Relaxed structures from a DFT study of a Si vacancy near the interface of SiO2 on Si(001) (model 3)

They can include metastable forms and reference structures, such as a clean host or a free molecule. Learned potentials proposed many of the starting structures, and made any amorphous part.

A periodic cell (H6O69Si132, charge -1, net moment 1 μB), relaxed in r2SCAN:
207
Lattice="10.8886 0 0 0 10.8886 0 0.5359 0.1607 30.0152" pbc="T T T"
O 2.871 8.207 0.178
O 8.395 2.693 0.282
Si 4.484 4.116 0.666
Si 1.731 7.108 0.662
Si 3.983 9.335 0.667
Si 1.358 1.305 0.773
Si 7.533 7.407 0.808
Si 9.222 9.131 0.836
Si 7.365 1.544 0.88
Si 9.502 3.759 0.896
Si 2.883 5.395 1.875
Si 2.891 0.05 2.029
Si 8.387 5.524 1.994
Si 0.17 8.23 2.042
Si 5.647 8.238 1.963
Si 5.735 2.753 2.086
Si 0.123 2.614 2.26
Si 8.49 10.878 2.271
Si 4.304 6.745 3.249
Si 4.237 1.454 3.388
Si 1.605 4.049 3.394
Si 7.059 4.142 3.414
Si 9.768 6.793 3.408
Si 1.527 9.594 3.439
Si 6.907 9.592 3.441
Si 9.899 1.262 3.771
Si 2.909 8.1 4.613
Si 0.21 5.411 4.738
Si 5.608 5.451 4.723
Si 8.32 8.175 4.712
Si 5.542 0.054 4.756
Si 8.358 2.715 4.799
Si 2.781 2.607 4.861
Si 0.499 10.855 5.197
Si 4.195 4.085 6.004
Si 4.104 9.564 6.01
Si 6.914 1.396 6.115
Si 9.695 4.099 6.113
Si 1.528 6.816 6.066
Si 6.915 6.859 6.067
Si 9.675 9.502 6.113
Si 2.427 0.052 7.029
Si 5.501 2.744 7.414
Si 2.868 5.444 7.414
Si 8.249 5.445 7.424
Si 10.974 8.096 7.445
Si 5.496 8.228 7.41
Si 8.282 10.891 7.437
Si 11.004 2.724 7.475
Si 3.962 1.356 8.547
Si 1.415 9.553 8.706
Si 9.619 1.375 8.811
Si 1.473 4.1 8.775
Si 6.883 4.081 8.783
Si 4.183 6.833 8.792
Si 9.606 6.769 8.795
Si 6.857 9.573 8.773
Si 5.383 0.067 10.006
Si 2.818 2.716 10.102
Si 10.975 5.421 10.139
Si 5.551 5.462 10.144
Si 2.784 8.215 10.107
Si 8.227 8.167 10.093
Si 10.971 10.871 10.138
Si 8.227 2.731 10.166
Si 1.465 1.357 11.473
Si 6.753 1.399 11.453
Si 4.186 4.085 11.484
Si 9.622 4.081 11.52
Si 1.443 6.802 11.469
Si 6.912 6.821 11.505
Si 9.564 9.509 11.46
Si 4.129 9.602 11.465
Si 8.117 10.856 12.74
Si 11.005 2.703 12.83
Si 2.849 5.461 12.836
Si 10.903 8.105 12.8
Si 5.522 8.238 12.77
Si 5.497 2.779 12.945
Si 8.274 5.459 12.89
Si 2.797 10.933 12.909
Si 9.519 1.311 14.017
Si 1.377 9.449 14.1
Si 1.51 4.065 14.186
Si 4.227 6.898 14.159
Si 6.826 9.536 14.221
Si 6.913 4.162 14.305
Si 9.613 6.802 14.3
Si 4.146 1.415 14.351
Si 10.815 10.758 15.35
Si 8.321 2.68 15.497
Si 2.768 8.182 15.486
Si 11.052 5.399 15.556
Si 5.714 5.768 15.617
Si 8.209 8.206 15.611
Si 2.996 2.986 15.72
Si 5.526 10.91 15.657
O 0.979 0.901 16.075
Si 10.05 3.661 16.749
Si 4.171 4.638 16.836
Si 7.214 1.163 16.904
Si 1.746 6.569 16.852
Si 3.955 9.626 16.877
Si 9.347 9.767 16.88
Si 0.763 2.031 17.214
O 2.282 2.619 17.213
Si 6.867 7.139 17.23
O 2.967 5.617 17.402
O 8.297 10.921 17.423
H 3.038 10.553 17.601
O 4.965 4.02 18.123
H 9.642 4.042 18.113
O 6.707 2.01 18.212
O 1.032 7.224 18.164
O 9.943 9.011 18.217
Si 5.343 8.539 18.375
O 11.17 1.259 18.554
Si 6.261 3.421 18.866
O 7.505 4.473 18.897
O 9.523 6.448 18.926
Si 10.58 7.689 18.921
Si 7.945 6.037 19.114
O 5.964 9.819 19.232
O 4.769 7.512 19.54
Si 10.908 1.238 20.141
O 5.803 3.147 20.377
O 11.025 8.118 20.419
O 9.321 1.169 20.515
O 0.66 2.585 20.733
O 7.713 6.324 20.718
Si 5.651 10.395 20.719
O 0.692 10.761 20.72
O 4.673 0.789 20.764
O 3.246 2.932 21.085
Si 4.573 7.66 21.148
Si 4.723 2.334 21.252
Si 10.936 9.421 21.372
O 7.041 10.871 21.368
O 1.597 4.951 21.45
O 3.052 7.244 21.502
O 4.92 9.198 21.544
Si 8.597 0.232 21.636
Si 1.773 3.33 21.626
O 9.359 9.692 21.646
O 5.538 6.69 22.003
Si 7.033 6.107 22.18
Si 2.35 6.062 22.355
O 7.004 4.544 22.634
O 5.262 2.493 22.774
O 0.815 9.151 22.759
O 8.758 0.931 23.073
O 1.504 2.832 23.137
O 3.497 5.241 23.149
O 7.758 6.936 23.374
O 1.37 6.697 23.464
Si 6.243 3.483 23.608
H 1.953 3.254 23.877
Si 0.697 8.08 23.962
O 10.047 7.778 24.263
Si 8.145 1.206 24.536
O 7.259 2.561 24.46
O 5.371 4.336 24.672
Si 3.965 5.119 24.683
Si 8.625 7.211 24.718
O 7.246 10.81 24.993
O 4.131 6.58 25.339
O 1.402 8.656 25.276
O 2.789 4.231 25.367
O 9.403 1.456 25.519
O 8.814 5.816 25.535
O 7.979 8.345 25.687
O 5.476 8.858 25.797
H 2.885 10.593 25.925
Si 6.939 9.556 25.989
O 0.843 2.682 26.233
Si 4.591 7.659 26.463
Si 2.178 9.43 26.47
Si 10.223 2.232 26.674
Si 2.133 3.549 26.683
O 9.411 3.604 27
Si 9.056 5.191 27.016
O 3.264 8.363 27.074
O 3.259 2.587 27.33
O 5.404 4.153 27.436
O 7.027 10.16 27.494
O 5.454 6.831 27.564
O 1.112 9.938 27.577
O 1.75 4.741 27.694
O 10.298 5.993 27.709
O 5.556 1.466 27.818
O 7.691 5.402 27.846
O 10.381 1.172 27.891
Si 4.695 2.816 28.045
Si 6.107 5.453 28.133
Si 6.266 0.211 28.584
Si 0.665 5.502 28.627
Si 11.077 10.774 28.617
O 9.979 9.775 29.267
O 5.141 10.201 29.326
O 1.425 6.727 29.352
H 7.806 7.354 29.379
O 7.335 0.813 29.631
O 4.495 3.128 29.614
O 10.976 4.421 29.667
O 5.854 5.359 29.733
H 2.429 2.444 29.834
O 1.06 0.384 29.871

A periodic cell (H6O69Si132, charge -1, net moment 1 μB), relaxed in r2SCAN:
207
Lattice="10.8886 0 0 0 10.8886 0 0.5359 0.1607 30.0152" pbc="T T T"
O 2.832 8.166 0.136
O 8.365 2.636 0.305
Si 1.707 7.061 0.638
Si 3.956 9.282 0.622
Si 4.458 4.069 0.673
Si 1.294 1.297 0.798
Si 7.505 7.339 0.801
Si 9.17 9.094 0.837
Si 7.36 1.468 0.913
Si 9.488 3.65 0.98
Si 2.86 5.376 1.871
Si 5.604 8.188 1.934
Si 2.866 0.02 1.972
Si 8.37 5.464 2.009
Si 0.133 8.18 1.999
Si 5.727 2.714 2.094
Si 8.506 10.833 2.33
Si 10.908 2.407 2.421
Si 1.479 4.062 3.305
Si 4.263 6.739 3.256
Si 1.476 9.58 3.326
Si 4.222 1.39 3.352
Si 7.075 4.065 3.434
Si 9.714 6.793 3.403
Si 6.843 9.57 3.393
Si 10.037 0.871 4.112
Si 2.861 8.158 4.613
Si 2.829 2.75 4.7
Si 0.165 5.428 4.731
Si 5.604 5.429 4.72
Si 8.251 8.181 4.686
Si 5.531 0.043 4.76
Si 8.427 2.603 4.81
Si 1.256 1.379 5.807
Si 9.592 9.751 5.811
Si 1.487 6.867 6.03
Si 4.127 9.555 6.039
Si 6.878 1.424 6.116
Si 4.176 4.13 6.052
Si 9.659 4.11 6.112
Si 6.899 6.851 6.067
Si 10.953 8.328 7.237
Si 2.674 0.071 7.265
Si 0.142 2.738 7.407
Si 5.513 2.792 7.431
Si 2.823 5.507 7.416
Si 8.265 5.49 7.408
Si 5.514 8.224 7.408
Si 8.253 10.912 7.396
Si 4.093 1.399 8.676
Si 9.648 6.909 8.672
Si 1.416 9.583 8.704
Si 9.62 1.396 8.762
Si 1.471 4.12 8.763
Si 6.909 4.131 8.782
Si 4.182 6.857 8.792
Si 6.873 9.586 8.767
Si 5.469 0.086 10.07
Si 2.83 2.763 10.119
Si 8.258 2.76 10.141
Si 5.558 5.49 10.142
Si 10.983 5.508 10.063
Si 2.782 8.239 10.102
Si 8.253 8.195 10.068
Si 10.974 10.914 10.119
Si 9.583 9.537 11.447
Si 1.472 1.391 11.466
Si 6.819 1.429 11.479
Si 4.205 4.116 11.495
Si 9.64 4.149 11.469
Si 1.456 6.822 11.458
Si 6.931 6.854 11.486
Si 4.139 9.629 11.463
Si 11.014 2.758 12.798
Si 2.863 5.491 12.835
Si 10.918 8.129 12.787
Si 5.537 8.263 12.76
Si 8.162 10.88 12.759
Si 2.805 0.073 12.902
Si 5.523 2.801 12.944
Si 8.285 5.488 12.872
Si 9.555 1.355 14.015
Si 1.39 9.474 14.09
Si 1.524 4.09 14.176
Si 4.245 6.926 14.155
Si 6.842 9.557 14.217
Si 4.162 1.435 14.345
Si 6.934 4.188 14.298
Si 9.624 6.825 14.288
Si 10.835 10.787 15.345
Si 8.335 2.704 15.495
Si 11.063 5.417 15.546
Si 2.779 8.206 15.478
Si 5.729 5.786 15.609
Si 8.217 8.219 15.608
Si 3.006 3.006 15.712
Si 5.537 10.925 15.654
O 1.01 0.903 16.092
Si 10.067 3.677 16.745
Si 4.184 4.655 16.825
Si 1.757 6.586 16.839
Si 7.227 1.179 16.896
Si 3.969 9.637 16.878
Si 9.359 9.783 16.868
Si 0.781 2.044 17.216
O 2.296 2.643 17.209
Si 6.879 7.146 17.231
O 2.982 5.638 17.388
O 8.31 10.937 17.413
H 3.06 10.564 17.61
O 4.977 4.034 18.111
H 9.663 4.063 18.11
O 6.715 2.02 18.205
O 1.039 7.231 18.153
O 9.958 9.023 18.202
Si 5.348 8.534 18.375
O 11.182 1.276 18.558
Si 6.266 3.428 18.861
O 7.513 4.476 18.902
O 9.527 6.463 18.926
Si 10.588 7.7 18.91
Si 7.953 6.04 19.122
O 5.966 9.815 19.23
O 4.774 7.506 19.541
Si 10.902 1.245 20.142
O 5.793 3.144 20.367
O 11.039 8.127 20.405
O 9.312 1.166 20.503
O 0.639 2.595 20.741
O 7.725 6.313 20.73
Si 5.643 10.391 20.714
O 0.688 10.771 20.725
O 4.662 0.783 20.753
O 3.232 2.926 21.063
Si 4.71 2.329 21.237
Si 4.58 7.651 21.15
Si 10.933 9.423 21.365
O 7.032 10.873 21.361
O 1.594 4.948 21.459
O 3.063 7.228 21.512
O 4.917 9.193 21.543
Si 8.59 0.224 21.62
Si 1.767 3.327 21.625
O 9.35 9.683 21.621
O 5.547 6.686 22.009
Si 7.037 6.089 22.189
Si 2.352 6.053 22.366
O 6.992 4.524 22.635
O 5.239 2.487 22.763
O 0.8 9.148 22.757
O 8.753 0.91 23.063
O 1.513 2.816 23.134
O 3.484 5.218 23.169
O 7.767 6.898 23.394
O 1.37 6.697 23.467
Si 6.227 3.462 23.605
H 1.962 3.236 23.875
Si 0.693 8.078 23.962
O 10.046 7.769 24.276
O 7.239 2.526 24.447
Si 8.122 1.168 24.521
O 5.363 4.308 24.68
Si 3.952 5.085 24.704
Si 8.632 7.186 24.737
O 7.219 10.77 24.967
O 1.406 8.661 25.268
O 2.782 4.19 25.393
O 4.115 6.547 25.357
O 9.375 1.402 25.511
O 8.841 5.802 25.569
O 7.97 8.319 25.695
O 5.465 8.824 25.811
Si 6.927 9.528 25.984
H 2.872 10.587 25.978
O 0.824 2.612 26.198
Si 4.573 7.63 26.477
Si 2.163 9.41 26.488
Si 10.204 2.178 26.657
Si 2.104 3.476 26.684
O 9.397 3.551 26.986
Si 9.03 5.133 27.039
O 3.246 8.336 27.082
O 3.223 2.51 27.341
O 5.325 4.122 27.445
O 7.031 10.152 27.48
O 5.431 6.799 27.581
O 1.078 9.884 27.59
O 1.681 4.632 27.716
O 5.551 1.443 27.841
O 7.638 5.32 27.826
O 10.241 5.897 27.815
O 10.359 1.132 27.882
Si 4.652 2.769 28.061
Si 6.062 5.406 28.135
Si 6.258 0.173 28.585
Si 11.05 10.741 28.622
Si 0.632 5.391 28.688
O 1.423 6.636 29.342
O 9.938 9.76 29.275
O 5.123 10.137 29.28
H 7.771 7.283 29.374
O 4.448 3.08 29.633
O 7.312 0.747 29.664
O 5.824 5.307 29.737
O 11.006 4.324 29.781
O 1.05 0.37 29.853
H 2.31 2.51 29.908

A periodic cell (H6O69Si132), relaxed in r2SCAN:
207
Lattice="10.8886 0 0 0 10.8886 0 0.5359 0.1607 30.0152" pbc="T T T"
O 2.806 8.17 0.142
O 8.334 2.643 0.292
H 1.515 2.665 0.551
Si 1.697 7.023 0.582
Si 3.883 9.333 0.615
Si 4.394 4.025 0.657
Si 7.445 7.447 0.716
Si 9.182 9.118 0.812
Si 7.396 1.452 0.95
Si 9.387 3.748 0.937
Si 1.041 1.377 1.113
Si 2.821 5.356 1.863
Si 8.258 5.564 1.91
Si 0.114 8.101 1.928
Si 5.568 8.254 1.918
Si 2.755 0.032 1.999
Si 5.694 2.682 2.07
Si 8.641 10.803 2.412
Si 10.497 2.595 2.691
Si 4.214 6.773 3.219
Si 4.196 1.362 3.336
Si 1.399 4.086 3.326
Si 6.969 4.188 3.332
Si 1.399 9.504 3.3
Si 9.678 6.769 3.357
Si 6.881 9.572 3.385
Si 10.675 10.839 4.376
Si 8.589 2.859 4.458
Si 2.859 8.175 4.616
Si 5.575 0.058 4.724
Si 2.785 2.724 4.652
Si 0.181 5.5 4.745
Si 5.522 5.459 4.685
Si 8.227 8.118 4.676
Si 1.281 1.326 5.845
Si 7.099 1.447 5.876
Si 4.176 4.074 6.016
Si 9.591 9.508 5.991
Si 4.176 9.557 6.012
Si 9.684 4.152 6.063
Si 6.872 6.803 6.058
Si 1.547 6.86 6.051
Si 5.649 2.751 7.288
Si 2.727 10.911 7.277
Si 10.998 2.713 7.366
Si 2.861 5.456 7.407
Si 8.264 5.461 7.396
Si 5.524 8.203 7.396
Si 11.017 8.203 7.356
Si 8.288 10.92 7.352
Si 4.188 1.39 8.598
Si 1.486 4.073 8.726
Si 9.655 6.827 8.713
Si 1.456 9.56 8.735
Si 6.897 9.582 8.723
Si 9.636 1.373 8.757
Si 6.925 4.094 8.754
Si 4.201 6.83 8.781
Si 5.498 0.063 10.045
Si 8.274 8.187 10.046
Si 2.889 2.736 10.059
Si 8.271 2.735 10.13
Si 11.007 5.439 10.072
Si 5.582 5.463 10.12
Si 2.815 8.204 10.114
Si 11.001 10.902 10.118
Si 1.524 1.376 11.435
Si 9.606 9.518 11.433
Si 6.837 1.406 11.467
Si 4.226 4.097 11.471
Si 9.659 4.106 11.475
Si 1.473 6.786 11.451
Si 6.954 6.837 11.464
Si 4.173 9.607 11.452
Si 8.185 10.859 12.745
Si 11.057 2.73 12.785
Si 2.888 5.465 12.825
Si 10.936 8.105 12.774
Si 5.567 8.242 12.751
Si 5.542 2.785 12.927
Si 8.309 5.473 12.858
Si 2.836 10.942 12.885
Si 9.586 1.331 13.996
Si 4.268 6.906 14.142
Si 1.412 9.456 14.07
Si 1.548 4.073 14.171
Si 6.869 9.54 14.209
Si 4.185 1.422 14.332
Si 6.953 4.176 14.283
Si 9.642 6.809 14.282
Si 10.859 10.768 15.336
Si 8.364 2.689 15.469
Si 11.085 5.404 15.538
Si 2.796 8.187 15.459
Si 5.751 5.776 15.603
Si 8.236 8.204 15.606
Si 5.561 10.914 15.638
Si 3.029 2.991 15.707
O 1.024 0.892 16.082
Si 10.087 3.663 16.733
Si 4.205 4.645 16.82
Si 1.773 6.578 16.838
Si 3.978 9.631 16.846
Si 7.251 1.173 16.881
Si 9.382 9.77 16.862
Si 0.8 2.03 17.215
O 2.316 2.627 17.197
Si 6.891 7.144 17.233
O 3 5.628 17.376
O 8.334 10.93 17.395
H 3.062 10.565 17.56
O 5.003 4.032 18.103
H 9.665 4.059 18.088
O 6.747 2.027 18.181
O 1.057 7.226 18.15
O 9.983 9.021 18.197
Si 5.342 8.539 18.361
O 11.201 1.27 18.558
Si 6.296 3.43 18.854
O 7.539 4.482 18.895
O 9.547 6.47 18.936
Si 10.613 7.704 18.92
Si 7.973 6.046 19.126
O 5.937 9.839 19.2
O 4.759 7.52 19.525
Si 10.919 1.26 20.146
O 5.825 3.143 20.358
O 11.066 8.147 20.41
O 9.327 1.185 20.501
O 4.652 0.811 20.746
O 0.658 2.62 20.723
O 7.727 6.328 20.726
Si 5.628 10.415 20.689
O 0.701 10.79 20.742
O 3.249 2.993 21.026
Si 4.565 7.673 21.135
Si 4.712 2.361 21.222
O 7.031 10.881 21.311
Si 10.942 9.441 21.375
O 1.573 4.978 21.506
O 3.051 7.248 21.509
O 4.904 9.217 21.518
Si 8.585 0.232 21.596
Si 1.781 3.355 21.616
O 9.353 9.695 21.603
O 5.538 6.71 21.989
Si 7.027 6.119 22.183
Si 2.35 6.089 22.393
O 6.984 4.557 22.638
O 5.223 2.525 22.754
O 0.784 9.176 22.785
O 8.71 0.903 23.049
O 1.556 2.794 23.112
O 3.493 5.251 23.178
O 7.743 6.943 23.387
O 1.415 6.757 23.525
Si 6.216 3.491 23.6
H 1.995 3.215 23.857
Si 0.683 8.118 24.001
O 10.04 7.758 24.278
O 7.223 2.546 24.437
Si 8.086 1.178 24.503
O 5.363 4.332 24.692
Si 3.949 5.101 24.712
Si 8.609 7.218 24.73
O 7.174 10.799 24.986
O 1.322 8.736 25.34
O 2.781 4.191 25.388
O 4.096 6.554 25.391
O 9.35 1.405 25.482
O 8.777 5.83 25.567
O 7.97 8.361 25.695
O 5.458 8.828 25.85
H 2.906 10.603 25.945
Si 6.912 9.552 26
O 0.804 2.604 26.138
Si 4.553 7.64 26.505
Si 2.17 9.47 26.513
Si 10.179 2.201 26.605
Si 2.086 3.447 26.646
O 9.376 3.572 26.942
Si 8.988 5.146 27.02
O 3.228 8.362 27.096
O 3.198 2.466 27.306
O 5.271 4.118 27.463
O 7.02 10.172 27.505
O 5.394 6.799 27.621
O 1.64 4.573 27.704
O 1.19 10.032 27.685
O 7.605 5.308 27.839
O 10.211 5.9 27.796
O 10.324 1.183 27.854
O 5.576 1.486 27.93
Si 4.596 2.764 28.069
Si 6.026 5.396 28.145
Si 6.265 0.182 28.625
Si 0.608 5.38 28.646
Si 11.077 10.873 28.646
O 1.439 6.615 29.272
H 7.715 7.376 29.291
O 10.001 9.848 29.294
O 5.092 10.171 29.296
O 4.277 3.088 29.626
O 7.334 0.675 29.747
O 10.97 4.355 29.781
O 5.789 5.263 29.751
O 0.978 0.654 29.887

A periodic cell (H6O69Si132), relaxed in r2SCAN:
207
Lattice="10.8886 0 0 0 10.8886 0 0.5359 0.1607 30.0152" pbc="T T T"
H 1.792 2.432 0.04
O 2.799 8.187 0.17
O 8.367 2.666 0.282
Si 4.388 4.125 0.647
Si 3.938 9.295 0.627
Si 1.646 7.147 0.731
Si 1.304 1.296 0.831
Si 7.273 1.552 0.815
Si 7.535 7.359 0.782
Si 9.201 9.121 0.837
Si 9.49 3.656 0.98
Si 2.778 5.378 1.89
Si 5.585 8.153 1.897
Si 2.891 0.045 2.014
Si 5.709 2.803 2.046
Si 8.408 5.503 2.005
Si 0.157 8.377 2.17
Si 8.286 10.825 2.192
Si 10.861 2.354 2.437
Si 4.213 6.749 3.241
Si 4.291 1.42 3.316
Si 1.448 4.01 3.34
Si 7.03 4.153 3.396
Si 9.744 6.834 3.415
Si 6.772 9.523 3.385
Si 1.55 9.832 3.6
Si 9.599 0.898 3.892
Si 2.888 2.723 4.676
Si 0.166 5.421 4.735
Si 5.575 5.468 4.713
Si 2.888 8.182 4.661
Si 8.242 8.19 4.669
Si 5.53 0.038 4.765
Si 8.282 2.67 4.789
Si 1.546 1.127 5.765
Si 9.551 9.816 5.763
Si 1.498 6.86 6.029
Si 6.844 1.426 6.137
Si 9.693 4.033 6.07
Si 4.188 4.128 6.054
Si 6.947 6.812 6.068
Si 4.225 9.493 6.087
Si 10.974 8.359 7.197
Si 0.178 2.552 7.266
Si 8.324 5.432 7.392
Si 2.825 5.484 7.414
Si 5.586 8.155 7.439
Si 2.843 10.883 7.37
Si 8.241 10.918 7.4
Si 5.515 2.798 7.455
Si 9.678 6.898 8.636
Si 4.169 1.391 8.744
Si 9.655 1.352 8.746
Si 1.482 4.009 8.675
Si 1.45 9.55 8.715
Si 6.946 4.115 8.783
Si 4.204 6.814 8.797
Si 6.912 9.547 8.78
Si 11.014 5.447 9.996
Si 2.841 2.735 10.123
Si 8.298 2.734 10.127
Si 5.586 5.46 10.148
Si 2.808 8.196 10.107
Si 8.295 8.159 10.069
Si 5.53 10.94 10.101
Si 11.004 10.882 10.121
Si 1.484 6.755 11.431
Si 9.621 9.499 11.449
Si 1.492 1.362 11.471
Si 6.877 1.4 11.489
Si 4.23 4.085 11.493
Si 9.669 4.132 11.45
Si 6.956 6.829 11.487
Si 4.164 9.598 11.464
Si 11.038 2.741 12.792
Si 2.894 5.458 12.836
Si 10.953 8.076 12.772
Si 5.561 8.237 12.763
Si 8.204 10.843 12.766
Si 5.555 2.77 12.938
Si 8.313 5.462 12.866
Si 2.832 10.933 12.901
Si 9.584 1.335 14.013
Si 1.418 9.434 14.078
Si 1.549 4.065 14.175
Si 4.267 6.901 14.158
Si 6.868 9.531 14.218
Si 4.19 1.409 14.34
Si 6.957 4.166 14.293
Si 9.65 6.796 14.286
Si 10.863 10.759 15.332
Si 8.358 2.681 15.489
Si 11.089 5.394 15.545
Si 2.802 8.182 15.483
Si 5.753 5.765 15.61
Si 8.238 8.189 15.607
Si 3.031 2.98 15.71
Si 5.564 10.903 15.651
O 1.041 0.871 16.078
Si 10.092 3.652 16.738
Si 4.208 4.63 16.826
Si 1.777 6.563 16.849
Si 7.251 1.159 16.896
Si 3.99 9.624 16.873
Si 9.383 9.759 16.858
Si 0.803 2.012 17.205
O 2.318 2.612 17.2
Si 6.897 7.128 17.237
O 3.005 5.613 17.386
O 8.336 10.914 17.399
H 3.076 10.559 17.589
O 5.004 4.011 18.106
H 9.685 4.038 18.102
O 6.744 2.002 18.202
O 1.056 7.202 18.163
O 9.984 8.998 18.186
Si 5.366 8.529 18.377
O 11.185 1.248 18.538
Si 6.292 3.409 18.865
O 7.537 4.458 18.905
O 9.54 6.446 18.935
Si 10.604 7.681 18.915
Si 7.968 6.023 19.134
O 5.981 9.814 19.226
O 4.786 7.504 19.538
Si 10.906 1.242 20.126
O 5.813 3.128 20.368
O 11.036 8.127 20.409
O 9.317 1.177 20.492
O 4.657 0.782 20.737
O 0.653 2.596 20.702
O 7.723 6.305 20.736
Si 5.648 10.398 20.708
O 0.688 10.77 20.716
O 3.241 2.94 21.04
Si 4.578 7.659 21.147
Si 4.71 2.327 21.228
O 1.591 4.956 21.419
Si 10.925 9.43 21.36
O 7.03 10.894 21.358
O 3.057 7.242 21.498
O 4.922 9.2 21.535
Si 8.59 0.245 21.616
Si 1.771 3.337 21.594
O 9.343 9.7 21.617
O 5.541 6.695 22.012
Si 7.027 6.092 22.195
Si 2.334 6.062 22.337
O 6.967 4.529 22.641
O 5.223 2.484 22.759
O 0.781 9.159 22.758
O 8.753 0.943 23.057
O 1.505 2.829 23.103
O 3.459 5.226 23.149
O 1.338 6.696 23.432
O 7.754 6.893 23.408
Si 6.196 3.468 23.605
H 1.935 3.257 23.849
Si 0.672 8.074 23.947
O 10.03 7.771 24.287
Si 8.117 1.201 24.512
O 7.215 2.545 24.453
O 5.317 4.309 24.678
Si 3.923 5.115 24.684
Si 8.614 7.198 24.75
O 7.226 10.793 24.953
O 4.1 6.585 25.318
O 1.397 8.644 25.253
O 2.736 4.271 25.407
O 9.356 1.451 25.52
O 8.821 5.83 25.612
O 7.948 8.338 25.7
O 5.441 8.856 25.751
H 2.848 10.613 25.9
Si 6.901 9.552 25.952
O 0.751 2.752 26.233
Si 4.551 7.672 26.431
Si 2.152 9.44 26.438
Si 10.156 2.235 26.679
Si 2.04 3.603 26.706
O 9.312 3.574 27.049
Si 8.975 5.162 27.083
O 3.24 8.386 27.06
O 3.12 2.605 27.38
O 5.267 4.165 27.44
O 1.075 9.931 27.543
O 6.949 10.175 27.458
O 5.398 6.851 27.552
O 1.664 4.788 27.74
O 5.421 1.46 27.774
O 10.352 1.171 27.89
O 7.578 5.36 27.858
O 10.166 5.92 27.903
Si 4.58 2.815 28.04
Si 5.998 5.457 28.121
Si 6.168 0.222 28.525
Si 11.081 10.785 28.596
Si 0.588 5.461 28.747
O 10.003 9.79 29.293
O 5.073 10.196 29.304
H 7.809 7.303 29.355
O 1.278 6.73 29.487
O 7.233 0.868 29.553
O 4.434 3.101 29.627
O 5.727 5.385 29.725
O 1.128 0.417 29.797
O 11.043 4.323 29.813
